Relaxed structures from a DFT study of pyridine adsorbed on Ge(100)-(2×1), with one Cl on each dimer atom

They can include metastable forms and reference structures, such as a clean host or a free molecule. Learned potentials proposed many of the starting structures, and made any amorphous part.

A slab (C5Cl8Ge56H21N), relaxed in r2SCAN+rVV10 with the first 32 atoms held:
91
Lattice="11.3135 0 0 0 11.3135 0 0 0 32" pbc="T T F"
H 3.676 0.848 5.005
H 9.331 0.846 5
H 4.809 1.98 5.005
H 10.467 1.982 5
H 0.846 3.675 5
H 6.505 3.676 5.005
H 1.982 4.811 5
H 7.637 4.809 5.005
H 3.675 6.503 5
H 9.333 6.505 5.005
H 4.811 7.639 5
H 10.465 7.637 5.005
H 0.848 9.333 5.005
H 6.503 9.331 5
H 1.98 10.465 5.005
H 7.639 10.467 5
Ge 2.828 0 5.937
Ge 8.485 0 5.937
Ge 0 2.828 5.937
Ge 5.657 2.828 5.937
Ge 2.828 5.657 5.937
Ge 8.485 5.657 5.937
Ge 0 8.485 5.937
Ge 5.657 8.485 5.937
Ge 1.414 1.414 7.351
Ge 7.071 1.414 7.351
Ge 4.243 4.243 7.351
Ge 9.899 4.243 7.351
Ge 1.414 7.071 7.351
Ge 7.071 7.071 7.351
Ge 4.243 9.899 7.351
Ge 9.899 9.899 7.351
Ge 11.297 0.015 8.755
Ge 2.812 2.847 8.755
Ge 8.495 2.818 8.763
Ge 0.01 5.646 8.76
Ge 5.647 5.666 8.756
Ge 2.85 8.466 8.756
Ge 8.474 8.495 8.757
Ge 5.675 11.293 8.755
Ge 4.234 1.405 10.093
Ge 7.101 4.28 10.121
Ge 9.872 7.046 10.117
Ge 1.424 9.904 10.095
Ge 9.892 1.407 10.23
Ge 1.418 4.252 10.23
Ge 4.267 7.079 10.231
Ge 7.059 9.878 10.23
Ge 5.665 2.828 11.442
Ge 11.309 8.482 11.447
Ge 2.85 11.292 11.487
Ge 8.371 5.784 11.566
Ge 11.302 2.84 11.66
Ge 2.842 5.678 11.678
Ge 5.646 8.495 11.719
Ge 8.472 11.29 11.674
Ge 1.455 1.361 12.949
Ge 9.82 4.332 12.92
Ge 6.992 1.449 12.983
Ge 4.294 4.166 12.986
Ge 1.367 7.152 12.993
Ge 9.949 9.822 12.992
Ge 4.188 9.941 13.09
Ge 6.991 7.183 13.336
Ge 3.322 2.287 14.215
Ge 8.022 3.292 14.203
Ge 6.218 5.042 14.216
Ge 10.831 6.135 14.211
Ge 0.481 10.835 14.215
Ge 5.123 0.545 14.281
Ge 9.1 7.946 14.329
Ge 2.24 9.052 14.275
Cl 5.7 8.342 15.126
H 3.707 5.409 15.703
N 5.738 5.36 16.111
Cl 11.275 0.117 16.224
Cl 8.55 2.767 16.246
Cl 0.078 5.525 16.224
Cl 2.763 2.754 16.265
Cl 5.617 0.3 16.366
Cl 8.962 8.448 16.435
Cl 2.466 8.607 16.384
C 4.458 5.557 16.467
H 7.742 5.43 16.643
C 6.73 5.577 16.995
C 4.122 5.938 17.749
H 3.079 6.08 17.994
C 6.457 5.977 18.285
C 5.135 6.155 18.671
H 7.279 6.155 18.964
H 4.897 6.472 19.678

A slab (C5Cl8Ge56H21N), relaxed in r2SCAN+rVV10 with the first 32 atoms held:
91
Lattice="11.3135 0 0 0 11.3135 0 0 0 32" pbc="T T F"
H 3.676 0.848 5.005
H 9.331 0.846 5
H 4.809 1.98 5.005
H 10.467 1.982 5
H 0.846 3.675 5
H 6.505 3.676 5.005
H 1.982 4.811 5
H 7.637 4.809 5.005
H 3.675 6.503 5
H 9.333 6.505 5.005
H 4.811 7.639 5
H 10.465 7.637 5.005
H 0.848 9.333 5.005
H 6.503 9.331 5
H 1.98 10.465 5.005
H 7.639 10.467 5
Ge 2.828 0 5.937
Ge 8.485 0 5.937
Ge 0 2.828 5.937
Ge 5.657 2.828 5.937
Ge 2.828 5.657 5.937
Ge 8.485 5.657 5.937
Ge 0 8.485 5.937
Ge 5.657 8.485 5.937
Ge 1.414 1.414 7.351
Ge 7.071 1.414 7.351
Ge 4.243 4.243 7.351
Ge 9.899 4.243 7.351
Ge 1.414 7.071 7.351
Ge 7.071 7.071 7.351
Ge 4.243 9.899 7.351
Ge 9.899 9.899 7.351
Ge 11.295 0.018 8.759
Ge 8.5 2.813 8.754
Ge 2.809 2.853 8.759
Ge 0.019 5.642 8.751
Ge 5.634 5.68 8.764
Ge 2.853 8.461 8.76
Ge 8.46 8.507 8.759
Ge 5.673 11.29 8.75
Ge 4.244 1.408 10.084
Ge 7.071 4.247 10.097
Ge 9.903 7.076 10.086
Ge 1.42 9.894 10.092
Ge 9.892 1.416 10.233
Ge 1.428 4.272 10.239
Ge 7.041 9.883 10.244
Ge 4.243 7.073 10.263
Ge 5.672 2.804 11.459
Ge 8.501 5.657 11.463
Ge 0.014 8.473 11.469
Ge 2.841 11.302 11.466
Ge 11.312 2.856 11.658
Ge 2.831 5.675 11.734
Ge 5.642 8.478 11.745
Ge 8.456 11.308 11.665
Ge 1.448 1.36 12.943
Ge 9.944 9.849 12.95
Ge 7.032 1.48 13.014
Ge 4.306 4.139 12.986
Ge 9.837 4.295 12.997
Ge 7.16 6.996 13.022
Ge 1.364 7.164 13.064
Ge 4.145 9.949 13.064
Ge 5.127 0.537 14.241
Ge 3.308 2.286 14.213
Ge 7.943 3.393 14.243
Ge 9.041 7.977 14.229
Ge 0.452 10.852 14.206
Ge 6.054 5.22 14.311
Ge 10.793 6.171 14.255
Ge 2.222 9.09 14.337
Cl 4.343 6.941 14.775
Cl 11.158 0.163 16.179
Cl 2.712 2.834 16.231
Cl 8.688 2.761 16.201
H 5.669 3.017 16.207
Cl 5.631 0.122 16.321
N 6.015 5.055 16.33
Cl 11.255 5.686 16.31
Cl 8.567 8.581 16.268
Cl 2.41 8.934 16.489
H 6.361 7.077 16.609
C 5.804 3.853 16.88
C 6.218 6.131 17.111
C 5.755 3.683 18.249
C 6.223 6.019 18.485
H 5.556 2.697 18.645
C 5.975 4.781 19.065
H 6.407 6.902 19.082
H 5.955 4.676 20.142

A slab (C5Cl8Ge56H21N), relaxed in r2SCAN+rVV10 with the first 32 atoms held:
91
Lattice="11.3135 0 0 0 11.3135 0 0 0 32" pbc="T T F"
H 3.676 0.848 5.005
H 9.331 0.846 5
H 4.809 1.98 5.005
H 10.467 1.982 5
H 0.846 3.675 5
H 6.505 3.676 5.005
H 1.982 4.811 5
H 7.637 4.809 5.005
H 3.675 6.503 5
H 9.333 6.505 5.005
H 4.811 7.639 5
H 10.465 7.637 5.005
H 0.848 9.333 5.005
H 6.503 9.331 5
H 1.98 10.465 5.005
H 7.639 10.467 5
Ge 2.828 0 5.937
Ge 8.485 0 5.937
Ge 0 2.828 5.937
Ge 5.657 2.828 5.937
Ge 2.828 5.657 5.937
Ge 8.485 5.657 5.937
Ge 0 8.485 5.937
Ge 5.657 8.485 5.937
Ge 1.414 1.414 7.351
Ge 7.071 1.414 7.351
Ge 4.243 4.243 7.351
Ge 9.899 4.243 7.351
Ge 1.414 7.071 7.351
Ge 7.071 7.071 7.351
Ge 4.243 9.899 7.351
Ge 9.899 9.899 7.351
Ge 11.295 0.018 8.759
Ge 8.5 2.814 8.754
Ge 2.809 2.853 8.759
Ge 0.019 5.642 8.751
Ge 5.634 5.681 8.764
Ge 2.854 8.461 8.76
Ge 8.46 8.507 8.759
Ge 5.673 11.29 8.75
Ge 4.245 1.409 10.084
Ge 7.072 4.248 10.097
Ge 9.904 7.077 10.086
Ge 1.421 9.895 10.092
Ge 9.892 1.417 10.233
Ge 1.428 4.272 10.239
Ge 7.041 9.883 10.244
Ge 4.244 7.073 10.263
Ge 5.672 2.804 11.459
Ge 8.502 5.659 11.464
Ge 0.016 8.474 11.468
Ge 2.842 11.303 11.467
Ge -0.001 2.856 11.658
Ge 2.831 5.676 11.734
Ge 5.642 8.479 11.745
Ge 8.456 11.308 11.664
Ge 1.449 1.361 12.944
Ge 9.945 9.85 12.948
Ge 7.033 1.48 13.013
Ge 4.306 4.139 12.987
Ge 9.837 4.296 12.997
Ge 7.161 6.998 13.024
Ge 1.364 7.164 13.064
Ge 4.145 9.95 13.065
Ge 5.128 0.537 14.242
Ge 3.309 2.287 14.215
Ge 7.943 3.393 14.243
Ge 9.043 7.979 14.229
Ge 0.453 10.853 14.206
Ge 6.054 5.22 14.31
Ge 10.793 6.171 14.255
Ge 2.223 9.09 14.337
Cl 4.342 6.941 14.776
Cl 11.162 0.166 16.18
Cl 2.721 2.836 16.235
Cl 8.689 2.759 16.199
H 5.668 3.031 16.232
Cl 5.631 0.124 16.322
N 6.029 5.069 16.33
Cl 11.256 5.687 16.31
Cl 8.582 8.596 16.267
Cl 2.413 8.936 16.489
H 6.392 7.09 16.583
C 5.819 3.873 16.894
C 6.252 6.151 17.096
C 5.792 3.718 18.266
C 6.281 6.053 18.471
H 5.593 2.737 18.676
C 6.035 4.822 19.067
H 6.483 6.94 19.055
H 6.035 4.726 20.146

A slab (C5Cl8Ge56H21N), relaxed in r2SCAN+rVV10 with the first 32 atoms held:
91
Lattice="11.3135 0 0 0 11.3135 0 0 0 32" pbc="T T F"
H 3.676 0.848 5.005
H 9.331 0.846 5
H 4.809 1.98 5.005
H 10.467 1.982 5
H 0.846 3.675 5
H 6.505 3.676 5.005
H 1.982 4.811 5
H 7.637 4.809 5.005
H 3.675 6.503 5
H 9.333 6.505 5.005
H 4.811 7.639 5
H 10.465 7.637 5.005
H 0.848 9.333 5.005
H 6.503 9.331 5
H 1.98 10.465 5.005
H 7.639 10.467 5
Ge 2.828 0 5.937
Ge 8.485 0 5.937
Ge 0 2.828 5.937
Ge 5.657 2.828 5.937
Ge 2.828 5.657 5.937
Ge 8.485 5.657 5.937
Ge 0 8.485 5.937
Ge 5.657 8.485 5.937
Ge 1.414 1.414 7.351
Ge 7.071 1.414 7.351
Ge 4.243 4.243 7.351
Ge 9.899 4.243 7.351
Ge 1.414 7.071 7.351
Ge 7.071 7.071 7.351
Ge 4.243 9.899 7.351
Ge 9.899 9.899 7.351
Ge 11.294 0.019 8.757
Ge 2.81 2.848 8.757
Ge 8.505 2.809 8.757
Ge 0.019 5.637 8.757
Ge 5.637 5.676 8.757
Ge 2.848 8.466 8.758
Ge 8.465 8.505 8.757
Ge 5.676 11.294 8.758
Ge 4.243 1.414 10.095
Ge 7.07 4.242 10.091
Ge 9.899 7.072 10.092
Ge 1.415 9.901 10.094
Ge 9.9 1.413 10.242
Ge 1.415 4.243 10.242
Ge 4.243 7.072 10.243
Ge 7.07 9.9 10.243
Ge 2.828 0.001 11.47
Ge 5.658 2.829 11.467
Ge 8.483 5.659 11.463
Ge 0.001 8.485 11.466
Ge 8.485 0 11.696
Ge 0.002 2.827 11.695
Ge 2.831 5.656 11.696
Ge 5.656 8.486 11.698
Ge 1.482 1.357 13.012
Ge 7.008 1.476 13.01
Ge 4.305 4.176 13.008
Ge 9.835 4.306 13
Ge 7.134 7.008 13.009
Ge 1.352 7.133 13.007
Ge 9.961 9.835 13.007
Ge 4.18 9.964 13.013
Ge 5.131 0.528 14.264
Ge 3.35 2.314 14.276
Ge 7.964 3.353 14.256
Ge 6.178 5.134 14.26
Ge 10.794 6.172 14.257
Ge 9.013 7.957 14.26
Ge 2.304 9.008 14.262
Ge 0.521 10.793 14.255
Cl 5.663 0.002 16.283
Cl 11.303 0.005 16.278
Cl 2.839 2.856 16.288
Cl 8.511 2.854 16.278
Cl 11.305 5.639 16.275
Cl 5.665 5.652 16.284
Cl 2.814 8.488 16.287
Cl 8.498 8.473 16.287
H 1.031 1.642 18.634
C 0.598 2.596 18.922
H 9.902 1.844 19.045
N 1.452 3.615 19.03
C 10.546 2.709 19.152
C 0.949 4.799 19.382
C 10.035 3.948 19.512
H 1.661 5.616 19.46
C 10.912 5.017 19.634
H 8.975 4.079 19.69
H 10.561 6.004 19.908

A slab (Cl8Ge56H16), relaxed in r2SCAN+rVV10 with the first 32 atoms held:
80
Lattice="11.3135 0 0 0 11.3135 0 0 0 28" pbc="T T F"
H 3.676 0.848 5.005
H 9.331 0.846 5
H 4.809 1.98 5.005
H 10.467 1.982 5
H 0.846 3.675 5
H 6.505 3.676 5.005
H 1.982 4.811 5
H 7.637 4.809 5.005
H 3.675 6.503 5
H 9.333 6.505 5.005
H 4.811 7.639 5
H 10.465 7.637 5.005
H 0.848 9.333 5.005
H 6.503 9.331 5
H 1.98 10.465 5.005
H 7.639 10.467 5
Ge 2.828 0 5.937
Ge 8.485 0 5.937
Ge 0 2.828 5.937
Ge 5.657 2.828 5.937
Ge 2.828 5.657 5.937
Ge 8.485 5.657 5.937
Ge 0 8.485 5.937
Ge 5.657 8.485 5.937
Ge 1.414 1.414 7.351
Ge 7.071 1.414 7.351
Ge 4.243 4.243 7.351
Ge 9.899 4.243 7.351
Ge 1.414 7.071 7.351
Ge 7.071 7.071 7.351
Ge 4.243 9.899 7.351
Ge 9.899 9.899 7.351
Ge 8.543 2.769 8.715
Ge 2.805 2.859 8.744
Ge 5.678 11.284 8.744
Ge 11.307 0.007 8.753
Ge 5.651 5.675 8.764
Ge 11.267 5.676 8.798
Ge 2.873 8.468 8.768
Ge 8.446 8.51 8.78
Ge 7.086 4.157 10.005
Ge 4.208 1.37 10.051
Ge 1.407 9.88 10.096
Ge 9.936 1.419 10.234
Ge 1.434 4.301 10.205
Ge 9.765 7.055 10.217
Ge 4.311 7.122 10.278
Ge 7.071 9.927 10.266
Ge 5.649 2.773 11.366
Ge 2.814 0.004 11.471
Ge 11.294 8.488 11.481
Ge 0.08 2.849 11.635
Ge 8.324 5.497 11.569
Ge 8.503 0.032 11.691
Ge 2.849 5.723 11.66
Ge 5.669 8.587 11.808
Ge 4.459 4.311 12.85
Ge 9.941 4.286 12.946
Ge 1.583 1.48 12.97
Ge 7.023 1.517 12.982
Ge 1.393 7.199 13.025
Ge 10.029 9.932 13.001
Ge 4.156 10.06 13.083
Ge 6.627 5.277 13.519
Ge 6.824 7.62 13.827
Ge 3.476 2.502 14.197
Ge 8.076 3.372 14.203
Ge 10.83 6.181 14.211
Ge 0.556 10.969 14.23
Ge 5.151 0.646 14.287
Ge 2.251 9.119 14.312
Ge 9.182 8.094 14.382
Cl 5.655 8.33 15.516
Cl 11.288 0.299 16.199
Cl 2.897 3.08 16.188
Cl 11.29 5.55 16.217
Cl 8.265 3.024 16.313
Cl 5.598 0.336 16.366
Cl 2.442 8.639 16.4
Cl 9.157 8.621 16.469
